Relaxed structures from a DFT study of an O vacancy in amorphous In-Ga-Zn oxide (In:Ga:Zn = 3:2:1)

They can include metastable forms and reference structures, such as a clean host or a free molecule. Learned potentials proposed many of the starting structures, and made any amorphous part.

A periodic cell (Ga24In36O101Zn12, charge +2), relaxed in HSE06:
173
Lattice="12.9878 0 0 0 12.9878 0 0 0 12.9878" pbc="T T T"
O 10.17 11.463 0.068
In 0.309 4.367 0.162
O 0.696 11.892 0.209
Ga 10.293 0.311 0.478
O 9.062 9.119 0.453
O 12.424 9.543 0.643
O 0.759 2.37 0.791
In 2.741 11.969 0.804
O 2.902 5.819 0.918
Ga 0.409 8.004 0.967
O 5.512 0.699 1.13
Ga 4.219 4.499 1.067
In 7.453 1.529 1.208
O 10.57 6.709 1.339
O 5.622 5.612 1.401
O 6.605 8.123 1.411
O 7.559 3.634 1.482
O 11.66 3.949 1.525
O 0.127 6.202 1.458
In 5.986 10.137 1.617
Ga 12.507 11.213 1.625
In 8.648 7.467 1.663
O 9.559 1.448 1.813
Zn 9.364 10.474 1.792
O 3.966 10.769 1.919
O 11.689 12.943 1.932
O 7.658 11.279 2.138
In 11.904 2.064 2.274
In 2.091 2.447 2.357
Ga 11.549 5.565 2.374
O 1.519 8.283 2.396
O 2.814 0.419 2.527
O 4.038 3.229 2.451
In 1.946 6.287 2.79
O 10.977 10.588 2.811
O 0.896 10.961 2.879
In 5.59 7.116 3.003
In 4.864 0.73 3.078
O 1.491 4.297 3.117
Ga 7.359 4.447 3.099
O 7.632 6.261 3.202
O 8.906 8.438 3.514
O 6.965 1.234 3.586
O 0.568 1.664 3.604
O 5.355 9.258 3.609
Zn 9.12 1.701 3.686
Ga 3.864 10.472 3.757
Zn 10.884 12.286 3.774
O 3.851 6.33 3.852
Ga 0.89 9.308 3.878
In 1.35 12.687 4.032
Zn 4.089 4.323 4.129
O 12.353 8.174 4.07
O 5.387 11.878 4.075
In 7.468 12.008 4.052
O 11.007 2.43 4.241
O 8.573 3.53 4.173
O 11.118 5.453 4.165
O 6.01 4.281 4.4
In 10.617 9.141 4.364
O 2.716 9.129 4.578
O 9.237 12.929 4.552
Ga 8.204 7.248 4.833
Ga 10.193 4.002 4.906
O 12.407 12.607 4.934
Zn 1.178 4.349 5.014
O 1.234 6.322 4.996
O 3.006 11.719 4.97
O 4.644 1.348 5.109
O 6.363 7.57 5.321
In 6.603 2.484 5.417
Zn 12.315 6.727 5.354
Ga 6.057 9.398 5.39
O 7.545 10.443 5.471
In 12.463 1.683 5.609
O 2.959 3.624 5.612
O 0.466 10.148 5.593
In 2.958 7.266 5.676
O 10.575 10.681 5.736
O 1.548 0.856 5.977
Ga 3.107 1.826 5.959
O 8.139 5.734 5.969
Zn 4.822 12.267 5.987
O 9.414 8.067 6.088
O 0.004 3.615 6.306
Ga 12.192 11.313 6.283
Zn 9.231 0.302 6.492
In 6.126 5.649 6.509
O 4.797 10.183 6.487
In 2.312 10.356 6.468
O 8.207 1.954 6.642
O 10.256 3.862 6.768
O 4.077 5.954 6.796
O 11.066 0.744 6.905
O 5.68 3.519 7.047
In 9.022 9.934 6.988
O 11.497 6.333 7.079
O 2.442 8.475 7.292
Ga 11.868 4.565 7.402
O 5.804 0.024 7.486
In 9.39 6.307 7.525
In 3.627 4.117 7.66
O 3.298 1.767 7.811
O 8.788 11.925 7.82
O 0.092 11.703 7.853
In 1.634 0.263 8.043
Ga 8.88 3.007 8.023
O 2.898 11.561 8.188
O 7.408 9.669 8.432
Zn 4.34 9.991 8.354
O 0.097 1.656 8.477
O 10.663 10.054 8.512
In 5.33 1.756 8.624
O 8.531 4.705 8.641
O 6.12 6.252 8.614
Ga 11.329 1.028 8.652
In 6.794 11.717 8.733
O 2.06 4.157 9.049
Zn 1.981 7.976 9.05
O 12.177 4.388 9.198
O 9.387 7.579 9.171
O 7.28 2.41 9.259
O 10.09 2.194 9.358
Ga 0.58 3.174 9.371
Ga 9.663 11.421 9.443
O 4.705 3.705 9.509
O 0.24 7.419 9.455
In 11.401 8.38 9.492
O 3.854 8.564 9.602
In 6.709 4.485 9.65
Ga 12.702 11.541 9.667
Ga 5.065 7.164 9.759
Ga 8.044 8.657 9.841
O 11.132 12.548 9.785
O 5.108 11.012 9.855
O 1.151 12.673 10.232
O 8.093 12.423 10.28
O 4.716 0.804 10.393
Zn 12.934 5.846 10.504
In 3.325 12.256 10.451
O 12.496 10.085 10.745
In 3.176 4.323 10.846
O 6.49 8.071 10.772
O 9.098 10.029 10.752
In 8.114 1.52 10.947
O 3.85 6.271 10.869
O 0.238 2.718 11.117
In 11.024 3.048 11.211
O 11.02 7.669 11.499
In 4.794 9.644 11.454
O 6.457 5.079 11.614
O 9.049 3.294 11.722
O 1.442 5.305 11.681
O 11.567 5.009 11.872
O 2.977 10.727 11.871
Zn 1.065 10.046 12.017
In 0.614 0.88 12.178
In 8.103 11.331 12.202
O 6.684 2.379 12.276
In 10.767 9.562 12.301
O 2.846 0.521 12.376
O 11.431 1.277 12.378
In 4.736 1.585 12.35
Ga 2.898 6.971 12.412
O 1.453 8.117 12.429
Ga 10.336 6.265 12.501
O 3.796 3.433 12.605
O 6.218 10.663 12.612
O 8.471 0.364 12.72
Ga 7.715 4.19 12.681
In 6.211 6.872 12.684
O 4.43 8.043 12.716
O 8.5 6.045 12.884

A periodic cell (Ga24In36O101Zn12, charge +2), relaxed in r2SCAN:
173
Lattice="12.9878 0 0 0 12.9878 0 0 0 12.9878" pbc="T T T"
O 0.679 11.966 0.116
O 10.743 11.531 0.219
In 0.34 4.484 0.347
Ga 10.485 0.421 0.376
O 9.006 9.387 0.396
O 12.511 9.527 0.576
O 0.747 2.445 0.787
In 2.663 11.865 0.848
O 2.856 5.69 0.956
Ga 0.474 8.02 0.959
O 5.567 0.588 1.145
Ga 4.25 4.436 1.095
In 7.512 1.391 1.163
O 10.57 6.845 1.344
O 6.594 8.142 1.385
Ga 12.419 11.303 1.44
O 7.519 3.552 1.467
O 5.638 5.571 1.47
O 11.61 4.075 1.626
O 0.106 6.273 1.556
In 8.639 7.61 1.618
In 5.963 10.177 1.649
O 9.575 1.469 1.725
Zn 9.42 10.702 1.764
O 11.789 0.152 1.939
O 3.929 10.707 1.959
O 7.655 11.366 2.104
In 11.968 2.204 2.368
In 2.117 2.464 2.361
O 1.596 8.319 2.377
O 2.799 0.417 2.504
O 4.08 3.19 2.522
Ga 11.492 5.709 2.468
O 0.875 11.003 2.745
In 1.964 6.312 2.842
O 11.013 10.657 2.794
Ga 7.339 4.454 3.045
In 5.62 7.114 3.034
In 4.851 0.741 3.077
O 1.455 4.316 3.135
O 7.696 6.264 3.158
O 8.921 8.482 3.505
O 6.957 1.219 3.606
Zn 9.134 1.728 3.626
O 5.359 9.232 3.63
O 0.624 1.746 3.679
Zn 10.907 12.398 3.671
Ga 0.863 9.355 3.8
Ga 3.854 10.447 3.808
O 3.857 6.342 3.889
O 12.359 8.127 4.021
In 1.328 12.691 3.989
O 8.555 3.522 4.131
O 5.36 11.857 4.076
In 7.454 12.026 4.074
Zn 4.093 4.338 4.167
O 11.002 2.481 4.302
O 11.03 5.534 4.252
In 10.661 9.193 4.327
O 6.022 4.326 4.407
O 9.258 12.961 4.498
O 2.659 9.146 4.612
Ga 8.294 7.202 4.793
O 12.387 12.66 4.878
Ga 10.116 4.039 4.959
Zn 1.16 4.35 5.05
O 2.968 11.713 4.988
O 4.606 1.347 5.122
O 1.215 6.326 5.055
O 6.447 7.532 5.306
In 6.581 2.466 5.398
Zn 12.296 6.745 5.421
Ga 6.089 9.359 5.403
O 0.349 10.201 5.482
O 7.566 10.425 5.451
O 2.953 3.642 5.624
In 12.463 1.687 5.662
In 2.946 7.308 5.715
O 10.516 10.715 5.715
O 8.219 5.655 5.929
O 1.522 0.827 6.009
Ga 3.064 1.832 5.972
Zn 4.744 12.221 5.999
O 9.484 8.007 6.074
Ga 12.106 11.411 6.258
O 0.055 3.595 6.415
Zn 9.216 0.241 6.457
In 6.166 5.626 6.475
O 4.827 10.127 6.489
In 2.135 10.398 6.488
O 8.219 1.913 6.592
O 10.273 3.789 6.818
O 4.122 6.015 6.8
O 11.089 0.551 6.913
In 9.02 9.876 6.965
O 5.693 3.521 7.051
O 11.527 6.269 7.188
O 2.41 8.534 7.35
O 5.775 12.982 7.444
Ga 11.868 4.492 7.504
In 9.389 6.255 7.542
In 3.639 4.174 7.667
O 3.233 1.789 7.838
O 0.132 11.6 7.81
O 8.741 11.885 7.796
Ga 8.817 2.947 8.007
In 1.644 0.23 8.08
O 2.94 11.541 8.141
Zn 4.228 9.825 8.305
O 7.404 9.58 8.409
O 0.036 1.599 8.481
O 10.642 9.999 8.483
In 5.281 1.699 8.617
O 6.134 6.168 8.63
Ga 11.286 0.944 8.664
O 8.539 4.643 8.677
In 6.703 11.616 8.679
O 1.976 4.406 8.889
Zn 1.956 7.864 9.075
O 7.258 2.342 9.23
O 9.369 7.506 9.2
O 10.002 2.084 9.334
Ga 0.755 3.102 9.251
O 12.156 4.159 9.357
O 0.212 7.315 9.441
Ga 9.616 11.36 9.409
O 4.647 3.605 9.527
In 11.383 8.317 9.476
O 3.803 8.408 9.623
Ga 12.707 11.474 9.635
In 6.674 4.393 9.671
Ga 5.014 7.007 9.782
Ga 8.005 8.576 9.834
O 5.052 10.846 9.816
O 11.112 12.457 9.784
O 8.004 12.318 10.249
O 1.169 12.582 10.19
O 4.786 0.673 10.38
In 3.349 12.153 10.457
Zn 12.972 5.802 10.55
O 9.101 9.986 10.738
O 12.499 9.999 10.691
O 6.462 7.99 10.785
In 8.146 1.4 10.888
O 1.363 2.573 10.889
In 3.02 4.064 10.868
O 3.837 6.047 10.868
In 10.936 3.182 11.037
O 10.989 7.67 11.516
In 4.725 9.504 11.458
O 9.015 3.257 11.683
O 6.457 4.98 11.655
O 1.427 5.296 11.748
O 11.599 5.004 11.918
O 2.927 10.612 11.871
Zn 1.063 9.946 11.961
In 0.797 0.936 12.107
O 11.581 1.453 12.146
In 8.001 11.199 12.164
O 6.753 2.205 12.26
In 10.821 9.609 12.266
O 2.94 0.39 12.394
In 4.778 1.475 12.352
Ga 2.85 6.781 12.364
O 1.456 8.011 12.381
Ga 10.343 6.272 12.533
O 8.67 0.174 12.648
O 6.091 10.636 12.609
O 3.876 3.342 12.66
Ga 7.733 4.132 12.7
In 6.193 6.793 12.701
O 4.375 7.882 12.712
O 8.509 6.041 12.907

A periodic cell (Ga24In36O101Zn12, charge +2), relaxed in HSE06:
173
Lattice="12.9878 0 0 0 12.9878 0 0 0 12.9878" pbc="T T T"
O 10.755 11.542 0.233
O 0.695 11.995 0.159
In 0.346 4.479 0.332
Ga 10.476 0.429 0.381
O 9.025 9.377 0.405
O 12.515 9.534 0.586
O 0.779 2.454 0.797
O 2.837 5.697 0.942
In 2.678 11.888 0.852
Ga 0.472 8.019 0.968
In 7.503 1.419 1.125
Ga 4.236 4.451 1.081
O 5.569 0.636 1.159
O 5.608 5.604 1.426
O 10.552 6.809 1.354
O 6.601 8.137 1.371
O 7.505 3.574 1.459
O 0.095 6.264 1.537
Ga 12.417 11.314 1.457
O 11.63 4.042 1.605
In 8.638 7.606 1.619
In 5.981 10.163 1.637
O 9.516 1.429 1.717
Zn 9.419 10.72 1.744
O 3.951 10.725 1.938
O 11.769 0.171 1.954
O 7.647 11.345 2.119
In 12.022 2.199 2.376
In 2.133 2.459 2.377
Ga 11.498 5.671 2.447
O 1.572 8.289 2.401
O 2.82 0.418 2.519
O 4.061 3.224 2.508
In 1.955 6.285 2.832
O 10.995 10.668 2.804
O 0.855 10.998 2.777
In 5.616 7.108 3.009
In 4.87 0.715 3.09
O 1.428 4.301 3.126
Ga 7.369 4.441 3.067
O 7.663 6.262 3.161
O 8.922 8.449 3.507
Zn 9.125 1.716 3.616
O 5.369 9.229 3.606
O 6.952 1.211 3.653
O 0.65 1.716 3.684
Zn 10.925 12.397 3.706
Ga 0.871 9.348 3.817
Ga 3.869 10.444 3.778
O 3.858 6.331 3.856
In 1.34 12.676 4.003
O 8.614 3.535 4.108
O 12.353 8.162 4.068
O 5.381 11.845 4.078
In 7.467 12.02 4.069
Zn 4.116 4.334 4.174
O 11.081 5.497 4.234
O 11.033 2.447 4.282
In 10.638 9.191 4.31
O 6.044 4.281 4.406
O 9.258 12.95 4.506
O 2.693 9.131 4.587
Ga 8.256 7.209 4.807
Ga 10.175 4.006 4.941
O 12.406 12.634 4.918
O 1.223 6.315 5.037
O 2.989 11.703 4.959
O 4.598 1.326 5.127
Zn 1.168 4.339 5.051
O 6.418 7.542 5.305
In 6.557 2.445 5.42
Zn 12.303 6.738 5.417
Ga 6.081 9.367 5.386
O 7.562 10.424 5.449
O 0.43 10.186 5.52
O 2.954 3.619 5.62
In 12.475 1.667 5.666
In 2.955 7.28 5.681
O 10.556 10.673 5.732
O 1.53 0.812 6.015
Ga 3.067 1.819 5.986
O 8.177 5.683 5.952
Zn 4.77 12.227 5.99
O 9.452 8.011 6.08
Ga 12.159 11.34 6.259
O 0.033 3.583 6.398
Zn 9.218 0.266 6.461
In 6.157 5.624 6.492
O 4.82 10.127 6.487
In 2.242 10.359 6.454
O 8.195 1.927 6.604
O 4.115 5.972 6.747
O 10.259 3.808 6.806
O 11.056 0.672 6.915
O 5.671 3.514 7.05
In 9.023 9.881 6.962
O 11.516 6.25 7.178
O 2.43 8.488 7.31
Ga 11.86 4.477 7.5
In 9.388 6.258 7.534
O 5.764 12.979 7.472
In 3.641 4.162 7.664
O 3.232 1.762 7.844
O 0.078 11.64 7.839
O 8.748 11.883 7.785
Ga 8.81 2.962 8.005
In 1.632 0.202 8.072
O 2.908 11.509 8.139
Zn 4.251 9.841 8.328
O 7.413 9.601 8.416
O 0.052 1.585 8.507
O 10.623 9.99 8.501
In 5.267 1.696 8.638
O 6.078 6.153 8.633
Ga 11.286 0.968 8.667
O 8.512 4.655 8.661
In 6.714 11.623 8.677
O 1.984 4.381 8.883
Zn 1.936 7.872 9.031
O 7.243 2.354 9.237
O 9.365 7.509 9.195
O 10.002 2.11 9.346
Ga 0.758 3.089 9.266
O 12.162 4.147 9.351
Ga 9.614 11.368 9.4
O 4.636 3.604 9.525
O 0.19 7.34 9.45
In 11.365 8.331 9.499
O 3.795 8.418 9.62
In 6.657 4.396 9.665
Ga 12.691 11.502 9.659
Ga 5.001 7.019 9.799
Ga 8.01 8.586 9.831
O 5.054 10.87 9.827
O 11.093 12.477 9.779
O 7.995 12.336 10.228
O 1.177 12.582 10.201
O 4.751 0.687 10.393
Zn 12.967 5.794 10.528
In 3.339 12.166 10.47
O 9.09 10.006 10.744
O 12.486 10.027 10.711
O 6.462 7.995 10.772
In 8.138 1.414 10.881
O 1.36 2.581 10.908
In 3.015 4.074 10.863
O 3.823 6.053 10.874
In 10.923 3.182 11.056
O 10.97 7.694 11.527
In 4.719 9.525 11.454
O 6.482 5 11.639
O 9.011 3.249 11.707
O 1.412 5.294 11.738
O 11.583 5.006 11.908
O 2.929 10.63 11.872
Zn 1.062 9.948 11.97
In 0.807 0.951 12.127
In 7.987 11.22 12.128
O 11.586 1.465 12.164
O 6.742 2.192 12.243
In 10.823 9.623 12.284
O 2.944 0.401 12.41
In 4.77 1.493 12.355
Ga 2.849 6.794 12.364
O 1.461 8.02 12.4
Ga 10.347 6.283 12.532
O 8.674 0.167 12.616
O 3.887 3.361 12.639
O 6.109 10.624 12.604
Ga 7.751 4.172 12.703
In 6.186 6.805 12.686
O 4.38 7.896 12.68
O 8.515 6.051 12.902

A periodic cell (Ga24In36O101Zn12, charge +2), relaxed in r2SCAN:
173
Lattice="12.9878 0 0 0 12.9878 0 0 0 12.9878" pbc="T T T"
O 0.57 11.982 0.048
In 0.338 4.567 0.34
O 8.906 9.435 0.363
O 10.676 11.507 0.393
Ga 10.343 0.336 0.533
O 12.441 9.514 0.63
O 0.78 2.55 0.804
In 2.511 11.773 0.947
O 2.842 5.722 0.962
Ga 0.406 8.027 1.04
Ga 4.204 4.428 1.096
O 5.528 0.507 1.201
O 10.626 6.915 1.232
In 7.462 1.351 1.255
O 6.554 8.085 1.294
Ga 12.336 11.316 1.412
O 7.609 3.506 1.463
O 5.644 5.5 1.454
In 8.64 7.603 1.476
In 5.982 10.122 1.477
O 11.612 4.123 1.622
O 0.123 6.279 1.743
Zn 9.341 10.589 1.857
O 11.817 0.154 2.044
O 9.492 1.304 1.954
O 4.01 10.747 1.959
O 7.561 11.263 2.266
In 11.795 2.23 2.353
In 2.085 2.48 2.389
O 4.141 3.038 2.418
O 1.593 8.444 2.4
Ga 11.347 5.738 2.454
O 0.946 11.134 2.567
O 2.692 0.405 2.701
In 2.054 6.47 2.904
O 10.993 10.66 2.872
Ga 7.227 4.447 2.958
O 7.748 6.224 3.03
In 5.722 7.091 3.004
In 4.761 0.774 3.099
O 2 4.4 3.29
O 9.062 8.453 3.384
O 6.844 1.097 3.649
Zn 10.661 12.42 3.617
O 0.49 1.984 3.662
O 5.51 9.205 3.656
Ga 4.026 10.341 3.748
Zn 9.079 1.679 3.835
Ga 0.956 9.612 3.778
In 0.998 12.814 3.934
Zn 3.992 4.398 4.031
O 3.969 6.55 3.993
O 10.477 5.726 4.063
O 8.297 3.43 4.183
In 7.249 11.965 4.186
O 10.83 2.689 4.292
O 5.91 4.425 4.339
O 12.611 8.439 4.436
In 10.725 9.185 4.396
O 4.992 11.844 4.387
Ga 8.586 7.047 4.589
O 2.666 9.553 4.672
O 9.077 12.888 4.66
O 12.084 0.041 4.779
Ga 9.825 4.206 4.983
Zn 1.289 4.529 5.087
O 1.485 6.451 5.051
O 4.662 1.417 5.156
O 6.665 7.39 5.224
O 0.505 10.958 5.174
In 6.616 2.544 5.393
Ga 6.12 9.144 5.502
In 12.302 1.947 5.65
O 3.055 3.751 5.707
O 7.362 10.467 5.666
O 1.615 0.841 5.815
O 8.427 5.547 5.806
In 3.183 7.561 5.819
O 10.528 10.747 5.764
Ga 3.074 1.925 5.885
Zn 0.021 7.356 6.033
O 9.485 8.047 5.992
Ga 11.939 11.819 6.199
Zn 4.682 12.518 6.212
O 0.123 3.75 6.318
In 6.291 5.661 6.366
Zn 9.097 0.233 6.62
O 8.261 1.981 6.646
O 4.623 9.037 6.553
O 10.365 3.857 6.8
In 1.621 10.354 6.811
O 11.022 0.554 6.944
O 5.83 3.733 7.009
O 1.562 8.282 7.026
In 9.026 9.856 7.019
O 11.645 6.445 7.121
O 3.204 11.715 7.215
O 4.112 6.157 7.303
Ga 11.952 4.663 7.399
In 9.526 6.303 7.427
O 5.975 0.018 7.539
O 0.15 11.819 7.635
O 3.431 1.758 7.731
In 3.73 4.074 7.683
In 1.795 0.3 7.939
O 8.851 11.847 8.022
Ga 8.957 2.978 8.064
O 0.127 1.688 8.203
Zn 4.095 10.047 8.179
O 7.291 9.517 8.316
O 10.776 9.883 8.361
O 8.59 4.719 8.587
O 6.37 6.531 8.648
Ga 11.46 0.944 8.671
In 5.417 1.638 8.78
In 6.777 11.538 8.785
O 9.234 7.546 9.041
O 1.643 10.229 9.043
O 2.129 4.021 9.056
Ga 4.53 6.869 9.058
Zn 1.678 8.296 9.078
O 12.218 4.355 9.197
O 10.178 2.108 9.345
O 7.353 2.428 9.275
Ga 0.602 3.094 9.278
O 3.707 8.47 9.347
Ga 7.479 8.016 9.39
Ga 10.07 11.299 9.358
O 4.835 3.672 9.472
O 0.128 7.317 9.499
In 11.301 8.282 9.534
Ga 0.152 11.319 9.545
In 6.797 4.521 9.625
O 4.85 10.961 9.723
O 11.486 12.44 9.731
O 1.382 12.777 10.007
O 7.461 12.534 10.427
O 4.51 0.872 10.473
Zn 0.018 5.753 10.506
O 3.812 6.133 10.623
O 12.44 10.039 10.747
In 3.285 12.195 10.721
In 3.238 4.157 10.833
O 9.399 10.44 10.805
O 6.503 8.165 10.919
In 8.106 1.439 10.992
O 0.222 2.576 10.984
In 11.062 3.061 11.185
In 4.694 9.415 11.265
O 10.81 7.725 11.489
O 6.461 4.968 11.62
O 9.054 3.255 11.682
O 1.508 5.237 11.704
O 11.639 5.023 11.906
Zn 1.047 9.81 11.865
O 2.89 10.551 11.99
In 7.918 11.216 12.039
In 0.6 0.959 12.273
Ga 2.776 6.765 12.297
In 10.783 9.686 12.259
O 6.701 2.236 12.354
O 1.33 7.92 12.425
O 11.42 1.429 12.518
In 4.734 1.467 12.481
Ga 10.341 6.256 12.463
In 6.113 6.812 12.548
O 5.989 10.652 12.484
O 2.835 0.418 12.588
O 3.83 3.36 12.625
O 4.271 7.854 12.619
O 8.591 0.158 12.745
Ga 7.74 4.118 12.696
O 8.535 5.974 12.884

A periodic cell (Ga24In36O101Zn12, charge +2), relaxed in HSE06:
173
Lattice="12.9878 0 0 0 12.9878 0 0 0 12.9878" pbc="T T T"
O 0.57 12.045 0.101
In 0.35 4.585 0.331
O 8.927 9.422 0.371
O 10.672 11.518 0.409
Ga 10.319 0.344 0.554
O 12.452 9.533 0.637
O 0.83 2.587 0.797
In 2.511 11.785 0.949
O 2.807 5.719 0.95
Ga 0.405 8.037 1.045
Ga 4.183 4.441 1.08
O 5.525 0.553 1.225
In 7.446 1.385 1.239
O 10.623 6.901 1.235
O 6.562 8.085 1.28
O 5.596 5.551 1.39
Ga 12.329 11.335 1.428
O 7.572 3.536 1.462
In 8.643 7.596 1.473
In 5.986 10.113 1.474
O 11.644 4.11 1.615
O 0.119 6.283 1.731
O 9.44 1.324 1.942
Zn 9.337 10.579 1.859
O 4.018 10.761 1.949
O 11.76 0.169 2.064
O 7.549 11.233 2.288
In 11.796 2.232 2.358
In 2.087 2.488 2.407
O 4.123 3.067 2.403
Ga 11.355 5.722 2.441
O 1.579 8.432 2.412
O 0.942 11.148 2.581
O 2.707 0.419 2.72
In 2.046 6.463 2.902
O 10.982 10.657 2.884
Ga 7.26 4.441 2.99
O 7.725 6.23 3.031
In 5.709 7.082 2.967
In 4.769 0.763 3.122
O 1.993 4.402 3.297
O 9.081 8.426 3.383
O 0.49 1.962 3.645
O 5.501 9.188 3.641
Zn 10.671 12.408 3.649
O 6.841 1.09 3.684
Ga 4.031 10.339 3.734
Zn 9.061 1.665 3.827
Ga 0.96 9.616 3.783
Zn 3.998 4.402 4.029
O 10.505 5.69 4.048
O 3.97 6.55 3.971
In 1.025 12.811 3.953
O 8.309 3.428 4.202
In 7.251 11.96 4.187
O 10.827 2.666 4.277
O 5.92 4.411 4.331
O 12.603 8.462 4.444
In 10.719 9.185 4.402
O 4.997 11.836 4.388
Ga 8.552 7.07 4.601
O 2.675 9.552 4.651
O 9.073 12.877 4.664
O 12.112 0.031 4.787
Ga 9.845 4.201 4.976
O 1.498 6.453 5.044
Zn 1.305 4.532 5.104
O 4.671 1.415 5.163
O 6.656 7.389 5.231
O 0.526 10.96 5.181
In 6.619 2.545 5.403
Ga 6.107 9.141 5.486
In 12.293 1.937 5.628
O 3.066 3.745 5.719
O 7.353 10.457 5.656
O 1.645 0.836 5.809
O 8.434 5.568 5.801
In 3.189 7.562 5.807
O 10.545 10.739 5.777
Ga 3.093 1.925 5.898
Zn 0.021 7.352 6.017
O 9.469 8.065 5.997
Ga 11.952 11.815 6.201
Zn 4.685 12.508 6.223
O 0.104 3.728 6.286
In 6.307 5.666 6.369
O 4.619 9.029 6.542
Zn 9.106 0.237 6.624
O 8.244 1.974 6.665
O 10.36 3.848 6.788
In 1.615 10.348 6.813
O 11.033 0.566 6.934
O 5.832 3.756 6.99
O 1.569 8.28 7
In 9.021 9.869 7.019
O 11.636 6.415 7.083
O 3.197 11.695 7.21
O 4.101 6.153 7.307
Ga 11.95 4.642 7.379
In 9.533 6.309 7.419
O 5.955 0.001 7.577
O 0.153 11.818 7.63
O 3.447 1.743 7.736
In 3.747 4.074 7.684
In 1.803 0.289 7.922
O 8.851 11.843 8.024
Ga 8.961 2.977 8.065
O 0.149 1.676 8.204
Zn 4.075 10.039 8.19
O 7.311 9.528 8.337
O 10.748 9.872 8.381
O 8.574 4.716 8.56
O 6.364 6.53 8.637
Ga 11.474 0.954 8.661
In 5.411 1.626 8.803
In 6.778 11.534 8.801
O 9.229 7.519 9.048
Zn 1.655 8.276 9.042
O 1.616 10.202 9.016
O 2.153 3.97 9.062
Ga 4.528 6.87 9.053
O 12.258 4.356 9.165
O 10.207 2.131 9.333
O 7.344 2.424 9.287
Ga 0.607 3.076 9.284
O 3.696 8.459 9.345
Ga 7.476 8.006 9.383
Ga 10.071 11.304 9.362
O 4.846 3.671 9.462
O 0.088 7.328 9.5
Ga 0.161 11.322 9.537
In 6.8 4.517 9.613
In 11.276 8.295 9.56
O 4.844 10.955 9.735
O 11.49 12.443 9.706
O 1.424 12.751 9.967
O 7.476 12.529 10.426
O 4.539 0.86 10.503
Zn 0.008 5.742 10.482
O 3.811 6.13 10.618
In 3.295 12.209 10.736
In 3.248 4.167 10.82
O 12.449 10.063 10.758
O 9.421 10.469 10.831
O 6.483 8.152 10.902
In 8.062 1.44 11.008
O 0.184 2.539 10.974
In 11.047 3.04 11.213
In 4.698 9.421 11.262
O 10.807 7.746 11.506
O 6.503 4.991 11.596
O 9.045 3.229 11.694
O 1.502 5.234 11.685
Zn 1.063 9.787 11.844
O 11.63 5.013 11.898
O 2.886 10.569 11.991
In 7.926 11.226 12.038
In 0.59 0.996 12.327
Ga 2.766 6.765 12.292
In 10.794 9.704 12.276
O 6.683 2.24 12.363
O 1.326 7.917 12.433
In 4.72 1.483 12.5
Ga 10.355 6.263 12.463
In 6.088 6.816 12.534
O 6.017 10.629 12.486
O 2.839 0.423 12.595
O 11.415 1.452 12.574
O 3.843 3.378 12.6
O 4.258 7.86 12.593
O 8.577 0.159 12.746
Ga 7.757 4.148 12.698
O 8.559 5.97 12.889
